Relaxed structures from a DFT study of an O vacancy near the interface of amorphous Al2O3 on amorphous InGaZn4O7

They can include metastable forms and reference structures, such as a clean host or a free molecule. Learned potentials proposed many of the starting structures, and made any amorphous part.

A periodic cell (Al52Ga11In11O154Zn44), relaxed in HSE06:
272
Lattice="11 0 0 0 11 0 0 0 25.5228" pbc="T T T"
O 5.58 3.525 0.049
Al 3.716 1.403 0.08
O 2.337 0.352 0.236
O 8.709 7.861 0.221
Zn 3.745 4.175 0.312
In 7.67 5.75 0.379
Zn 5.262 8.792 0.436
Ga 6.708 0.511 0.504
O 7.064 9.744 0.525
O 3.333 8.852 0.634
Zn 10.361 7.196 1.038
O 3.407 5.84 1.146
O 6.177 7.351 1.444
Zn 8.795 2.202 1.527
O 1.154 4.208 1.621
O 4.059 1.984 1.718
O 10.619 1.533 1.765
O 6.939 1.278 2.13
In 7.895 8.46 2.103
O 0.968 7.539 2.171
In 5.967 3.197 2.299
O 8.021 3.719 2.392
Zn 1.84 5.816 2.438
Zn 4.723 6.585 2.384
Zn 2.485 8.839 2.46
O 9.166 6.722 2.68
Zn 10.818 10.961 2.848
Zn 0.648 2.88 2.941
Ga 3.166 0.937 3.002
O 9.654 9.421 3.01
O 1.802 10.617 3.065
O 5.027 4.884 3.277
O 3.894 7.932 3.591
In 8.991 4.916 3.738
Zn 10.651 7.749 3.687
O 7.077 9.543 3.659
O 4.51 0.003 3.823
Zn 6.411 0.617 3.885
O 2.338 2.346 3.903
O 10.562 3.691 4.347
O 5.631 2.536 4.392
O 2.196 5.497 4.4
Zn 5.374 8.962 4.428
In 3.613 3.815 4.572
Ga 8.736 9.971 4.63
O 10.38 0.161 4.862
Zn 5.84 5.74 4.881
O 1.045 8.386 4.975
Zn 2.76 7.337 5.088
Zn 1.19 10.341 5.073
O 10.027 6.36 5.249
O 7.733 0.363 5.417
O 7.653 5.041 5.361
O 6.447 7.388 5.605
Zn 4.302 0.481 5.708
In 0.586 4.923 5.68
O 9.008 8.684 5.922
Ga 8.22 6.895 6.012
Zn 9.425 1.309 6.133
O 4.716 4.638 6.083
In 6.523 3.22 6.203
O 5.099 9.732 6.197
O 2.462 0.201 6.254
O 1.819 3.574 6.716
In 10.847 7.958 6.688
O 3.339 7.703 6.892
Zn 6.634 10.767 6.938
O 5.417 1.445 7.036
Zn 1.529 1.665 6.983
O 8.264 2.451 7.171
Zn 5.387 8.117 7.248
O 0.67 6.149 7.484
Zn 2.85 9.573 7.463
O 10.754 1.427 7.678
O 0.871 9.349 7.735
O 8.762 6.904 7.838
Zn 4.718 5.101 7.975
O 6.298 4.031 8.203
Zn 2.387 6.815 8.299
O 6.768 9.616 8.476
Zn 4.251 1.192 8.576
Zn 9.761 2.867 8.593
Ga 1.981 3.834 8.551
O 5.629 6.736 8.571
Zn 0.112 10.797 8.71
Zn 7.028 2.359 8.818
Zn 7.334 5.631 8.871
O 2.597 2.136 8.964
Zn 10.286 5.728 8.96
O 3.877 10.308 8.965
O 3.16 5.092 9.146
In 8.349 8.521 9.187
O 8.819 4.472 9.373
O 0.416 3.992 9.47
O 9.529 10.13 9.743
O 5.697 1.417 9.943
O 2.464 7.677 9.975
O 8.585 2.041 10.099
Zn 5.705 10.248 10.104
O 10.49 7.113 10.309
O 1.198 10.969 10.334
Zn 5.533 7.297 10.416
O 7.542 7.108 10.47
In 2.865 9.614 10.712
Ga 8.582 0.376 10.851
In 2.162 1.705 11.016
Ga 8.432 3.684 11.116
Ga 1.116 7.258 11.113
Zn 3.473 5.127 11.203
O 4.78 8.86 11.284
Ga 5.421 2.465 11.404
O 6.612 3.894 11.359
Zn 0.404 4.39 11.423
Zn 10.8 9.984 11.442
O 7.183 10.394 11.38
O 3.739 3.209 11.645
Zn 9.011 6.955 11.739
O 3.496 0.327 11.838
O 9.598 4.936 11.872
O 4.933 6.148 11.956
O 1.705 5.751 12.095
O 1.196 8.812 12.09
O 9.784 0.418 12.225
O 0.734 2.642 12.201
O 9.389 8.635 12.703
Zn 6.464 5.308 12.759
O 8.44 2.633 12.889
Zn 4.695 7.839 12.987
Zn 7.731 9.575 13.028
O 5.626 1.609 13.137
Ga 10.17 1.981 13.155
Al 4.111 0.535 13.44
O 7.966 6.222 13.644
Zn 0.011 8.591 13.725
Zn 9.638 5.288 13.809
Zn 4.227 3.296 13.933
O 2.975 7.521 13.901
Al 1.971 6.061 14.036
Ga 7.074 2.44 14.09
O 6.288 8.306 14.139
Zn 1.542 2.649 14.191
O 0.197 6.666 14.248
O 3.183 1.656 14.322
O 6.117 4.068 14.311
O 2.648 4.415 14.279
O 10.493 3.714 14.377
O 4.191 9.978 14.351
O 0.145 1.25 14.488
O 7.179 10.613 14.616
O 1.216 9.644 14.898
Al 7.519 7.304 14.979
Al 2.825 8.914 14.953
Al 5.755 9.751 15.252
Al 0.318 10.998 15.621
O 7.75 1.89 15.735
O 8.954 7.804 15.894
Al 8.105 0.19 15.954
Al 5.815 4.741 16.026
O 4.299 5.687 16.024
O 1.783 6.003 16.03
O 9.665 10.388 15.981
O 4.509 3.257 16.121
Al 10.673 3.757 16.088
Al 0.139 6.681 16.059
Al 2.916 4.407 16.16
O 1.4 3.269 16.325
O 6.796 6.341 16.261
O 5.262 0.158 16.546
O 10.005 5.405 16.526
O 3.13 8.364 16.588
O 6.326 8.927 16.72
Al 4.734 1.782 17.03
O 7.308 4.136 16.954
Al 9.651 8.94 17.01
O 0.764 0.574 17.145
O 0.248 8.164 17.052
O 9.755 2.862 17.225
Al 8.376 5.473 17.39
Al 3.42 6.497 17.367
Al 7.856 2.516 17.5
Al 1.484 2.029 17.605
O 7.705 0.102 17.712
Al 6.306 7.515 17.815
Al 1.832 8.582 17.797
O 3.187 1.563 17.904
O 3.02 4.698 17.959
Al 6.054 10.288 17.973
O 6.055 2.332 18.138
O 4.893 6.655 18.454
O 7.729 6.722 18.52
O 2.323 7.142 18.602
O 9.394 9.438 18.707
O 2.186 9.99 18.724
O 0.916 2.965 19.027
Al 10.053 3.194 19.012
O 9.063 4.684 19.008
Al 3.299 0.293 19.118
O 8.715 1.977 19.139
O 5.925 8.867 19.099
Al 8.914 0.185 19.211
O 5.048 0.167 19.281
Al 2.387 4.221 19.505
Al 5.579 3.152 19.595
O 6.245 4.753 19.859
O 1.01 5.336 20.034
Al 8.025 5.743 20.006
O 0.616 8.383 19.997
O 10.716 0.386 20.149
O 3.804 3.143 20.126
Al 5.007 5.972 20.083
Al 9.886 8.528 20.162
Al 1.918 6.983 20.303
Al 1.161 10.106 20.284
O 7.696 10.862 20.507
O 2.464 0.372 20.638
O 9.17 7.054 20.637
Al 4.943 8.677 20.566
O 3.402 5.608 20.7
Al 6.048 0.398 20.825
O 3.205 8.335 20.918
O 5.876 2.144 21.032
O 10.247 3.255 21.194
O 5.681 7.178 21.232
Al 10.688 1.493 21.539
Al 0.454 4.674 21.518
O 9.668 9.548 21.573
O 5.229 10.041 21.63
O 7.996 5.308 21.732
Al 4.312 2.652 21.794
O 1.229 9.732 22.147
O 1.923 3.892 22.169
O 1.613 6.641 22.166
Al 8.369 10.585 22.159
Al 8.931 4.02 22.347
Al 2.443 0.178 22.383
Al 9.031 6.786 22.394
O 9.219 1.228 22.482
Al 3.103 5.392 22.589
Al 2.609 8.294 22.646
O 3.894 1.213 22.692
O 1.1 1.395 22.653
O 10.279 5.223 22.736
O 4.576 4.096 22.802
O 6.801 0.41 22.921
Al 5.862 7.241 23.089
O 7.679 7.627 23.139
O 3.928 6.986 23.243
O 10.346 7.688 23.237
Al 10.576 9.446 23.235
O 7.596 3.322 23.34
Al 5.117 10.546 23.396
O 3.282 9.913 23.494
Al 7.924 1.613 23.634
Al 1.689 2.812 23.577
Al 0.627 6.604 23.794
O 8.85 9.998 23.793
Al 6.004 4.163 23.955
O 5.815 8.889 24.012
O 6.115 5.859 24.159
O 2.023 5.241 24.28
O 1.726 8.025 24.286
Al 7.792 8.816 24.53
O 0.314 2.966 24.674
O 0.413 10.216 24.657
O 2.99 2.752 24.751
O 5.112 0.444 25.048
Al 2.146 9.719 25.017
Zn 3.177 6.978 25.162
O 8.123 1.464 25.324
O 10.855 5.92 25.269
Zn 0.418 1.02 25.511
Al 0.773 4.473 25.482

A periodic cell (Al52Ga11In11O155Zn44), relaxed in r2SCAN:
273
Lattice="11 0 0 0 11 0 0 0 25.5228" pbc="T T T"
Zn 0.434 1.011 0.013
Al 3.688 1.371 0.135
O 8.516 7.703 0.144
O 5.597 3.927 0.171
Zn 3.607 4.274 0.153
Al 10.667 4.407 0.305
O 2.344 0.304 0.38
Ga 6.718 0.52 0.523
Zn 5.201 8.748 0.481
In 7.492 5.75 0.641
O 7.055 9.74 0.616
O 3.301 8.763 0.745
Zn 10.304 7.363 0.841
O 3.087 5.73 1.274
Zn 8.676 2.279 1.455
O 6.049 7.194 1.474
O 10.449 1.501 1.808
O 4.038 1.988 1.752
O 6.942 1.353 2.141
O 7.795 3.972 2.082
O 10.904 4.393 2.094
In 7.782 8.417 2.148
O 0.774 7.608 2.166
In 5.776 3.195 2.329
Zn 1.407 5.742 2.328
Zn 4.466 6.536 2.405
O 8.837 6.56 2.414
Zn 2.358 8.81 2.526
Zn 10.735 10.878 2.799
Ga 3.054 0.915 2.976
O 9.552 9.342 2.996
Zn 0.367 2.736 3.129
O 1.696 10.593 3.088
O 4.871 4.876 3.314
In 9.012 4.82 3.617
O 3.788 7.915 3.621
Zn 10.556 7.736 3.694
O 6.967 9.554 3.665
O 2.18 2.372 3.796
O 4.425 10.988 3.785
Zn 6.34 0.607 3.859
O 1.961 5.457 4.327
O 5.549 2.502 4.393
Zn 5.259 8.959 4.432
In 3.419 3.835 4.636
Ga 8.672 10.011 4.626
O 10.242 3.359 4.689
O 10.318 0.153 4.806
Zn 5.75 5.743 4.839
O 9.956 6.298 5.024
O 0.962 8.374 4.975
Zn 2.623 7.263 5.075
Zn 1.108 10.333 5.12
O 7.589 5.017 5.236
O 7.691 0.427 5.365
O 6.382 7.374 5.576
Zn 4.304 0.526 5.672
In 0.428 4.843 5.695
O 8.962 8.629 5.813
Zn 9.472 1.578 5.908
Ga 8.159 6.848 5.922
O 4.647 4.649 6.076
O 2.462 0.216 6.197
In 6.482 3.236 6.172
O 5.072 9.758 6.195
O 1.859 3.576 6.63
In 10.772 7.977 6.708
O 3.303 7.697 6.833
Zn 6.649 10.798 6.913
O 5.41 1.454 7.026
Zn 1.545 1.645 7.002
O 8.232 2.469 7.135
Zn 5.379 8.146 7.238
O 0.61 6.143 7.418
Zn 2.851 9.578 7.411
O 10.738 1.481 7.595
O 0.84 9.438 7.633
O 8.781 6.891 7.744
Zn 4.698 5.119 7.958
O 6.272 4.039 8.191
Zn 2.372 6.797 8.236
O 6.772 9.604 8.426
Zn 9.729 2.868 8.536
Ga 1.995 3.83 8.497
O 5.619 6.751 8.539
Zn 4.255 1.178 8.562
Zn 0.08 10.862 8.66
Zn 7.016 2.347 8.776
O 2.584 2.115 8.881
Zn 7.314 5.622 8.86
Zn 10.27 5.71 8.933
O 3.879 10.292 8.928
O 3.139 5.109 9.117
In 8.363 8.508 9.171
O 8.808 4.47 9.338
O 0.419 3.998 9.405
O 9.533 10.147 9.7
O 5.709 1.397 9.923
O 2.42 7.692 9.889
O 8.58 2.04 10.067
Zn 5.707 10.226 10.071
O 10.451 7.138 10.239
O 1.187 10.984 10.283
O 7.539 7.071 10.43
Zn 5.526 7.28 10.395
In 2.859 9.607 10.688
Ga 8.57 0.374 10.826
In 2.173 1.708 10.98
Ga 8.437 3.678 11.097
Ga 1.091 7.257 11.051
Zn 3.475 5.115 11.2
O 6.615 3.904 11.337
O 4.781 8.842 11.259
O 7.187 10.354 11.348
Ga 5.426 2.47 11.38
Zn 0.42 4.392 11.365
Zn 10.801 9.995 11.412
O 3.726 3.192 11.523
Zn 8.997 6.943 11.732
O 3.508 0.313 11.817
O 9.617 4.938 11.834
O 4.944 6.136 11.941
O 1.706 5.76 12.044
O 1.196 8.807 12.036
O 9.778 0.42 12.2
O 0.737 2.662 12.164
O 9.397 8.641 12.649
Zn 6.477 5.303 12.76
O 8.462 2.644 12.876
Zn 4.737 7.836 12.983
Zn 7.738 9.573 13.025
O 5.648 1.623 13.124
Ga 10.192 1.984 13.133
Al 4.134 0.524 13.422
O 8.002 6.224 13.612
Zn 0.016 8.582 13.682
Zn 9.664 5.269 13.785
O 3.007 7.52 13.871
Zn 4.314 3.265 14.031
Al 1.995 6.061 14.006
Ga 7.119 2.428 14.105
Zn 1.582 2.677 14.143
O 6.336 8.308 14.124
O 2.728 4.422 14.22
O 0.208 6.665 14.21
O 3.207 1.658 14.297
O 6.19 4.075 14.327
O 4.228 9.975 14.348
O 0.21 1.24 14.422
O 10.522 3.72 14.393
O 7.206 10.623 14.615
O 1.24 9.611 14.838
Al 2.859 8.9 14.946
Al 7.574 7.299 14.975
Al 5.786 9.746 15.27
Al 0.371 10.987 15.558
O 7.798 1.888 15.76
O 9.048 7.815 15.843
Al 8.128 0.179 15.976
O 4.348 5.694 16.01
O 1.8 5.988 15.966
Al 0.168 6.705 16.036
O 9.713 10.415 15.964
O 4.593 3.25 16.141
Al 10.75 3.769 16.111
Al 2.955 4.438 16.129
Al 5.894 4.769 16.052
O 1.487 3.247 16.253
O 6.831 6.365 16.253
O 5.319 0.153 16.57
O 10.09 5.412 16.589
O 3.18 8.377 16.591
O 6.366 8.897 16.729
O 7.391 4.148 16.988
Al 9.73 8.956 16.974
O 0.906 0.519 17.069
Al 4.839 1.789 17.089
O 0.327 8.177 17.063
O 9.843 2.863 17.254
Al 3.521 6.485 17.41
Al 1.612 1.988 17.521
Al 7.958 2.524 17.527
Al 8.524 5.386 17.535
O 7.73 0.033 17.731
Al 6.407 7.455 17.821
Al 1.913 8.613 17.84
O 3.289 1.552 17.936
O 3.055 4.719 17.923
Al 6.078 10.245 17.999
O 6.157 2.343 18.203
O 5.02 6.535 18.46
O 7.781 6.618 18.588
O 2.433 7.165 18.636
O 9.463 9.435 18.673
O 2.266 10.016 18.805
O 1.081 2.932 18.918
O 8.79 1.901 19.118
Al 10.187 3.09 19.108
O 9.161 4.592 19.105
O 5.948 8.813 19.109
Al 8.926 0.137 19.242
Al 3.354 0.338 19.22
O 5.107 0.143 19.344
Al 2.457 4.161 19.454
Al 5.731 3.127 19.705
O 0.72 8.384 20.035
O 3.928 3.164 20.113
O 6.435 4.721 20.079
O 1.124 5.281 20.088
Al 5.153 5.943 20.123
Al 10 8.523 20.076
Al 8.178 5.643 20.167
O 10.723 0.227 20.288
Al 2.01 6.944 20.341
Al 1.244 10.093 20.378
O 9.312 7.028 20.507
Al 4.984 8.671 20.599
O 7.757 10.792 20.573
O 2.476 0.422 20.749
O 3.527 5.642 20.706
Al 6.109 0.362 20.9
O 10.533 3.049 20.954
O 3.247 8.383 20.979
O 5.907 2.101 21.132
O 5.738 7.177 21.269
Al 0.545 4.394 21.469
Al 10.749 1.44 21.642
O 9.591 9.228 21.675
O 5.272 10.004 21.694
Al 4.274 2.671 21.842
O 8.34 5.571 22.046
O 2.136 3.773 22.11
O 1.738 6.69 22.185
Al 9.007 7.315 22.234
Al 8.418 10.484 22.247
O 1.179 9.793 22.261
Al 2.416 0.284 22.526
O 9.25 1.138 22.521
Al 3.218 5.397 22.544
O 3.988 1.177 22.744
Al 2.683 8.28 22.711
O 4.679 4.144 22.811
O 1.098 1.5 22.895
O 6.844 0.352 22.981
O 10.739 4.847 22.988
O 7.587 7.997 22.973
Al 5.891 7.314 23.126
Al 8.933 4.577 23.337
O 4.049 6.994 23.322
O 7.517 3.389 23.362
O 10.376 7.529 23.367
Al 10.666 9.342 23.388
Al 5.09 10.603 23.425
Al 7.911 1.681 23.547
O 3.27 9.941 23.586
Al 1.66 3.172 23.792
Al 0.74 6.388 23.764
O 8.97 9.957 23.913
Al 6.024 4.251 23.97
O 2.292 5.133 24.136
O 5.771 8.926 24.145
O 6.451 5.935 24.189
O 1.762 7.994 24.299
Al 7.724 8.89 24.559
O 3.062 2.702 24.759
O 0.422 10.11 24.862
O 0.371 2.989 25.044
O 5.116 0.474 25.108
O 9.028 4.65 25.126
Al 2.167 9.664 25.115
Zn 3.055 6.88 25.235
O 8.065 1.5 25.27
O 0.304 5.992 25.473
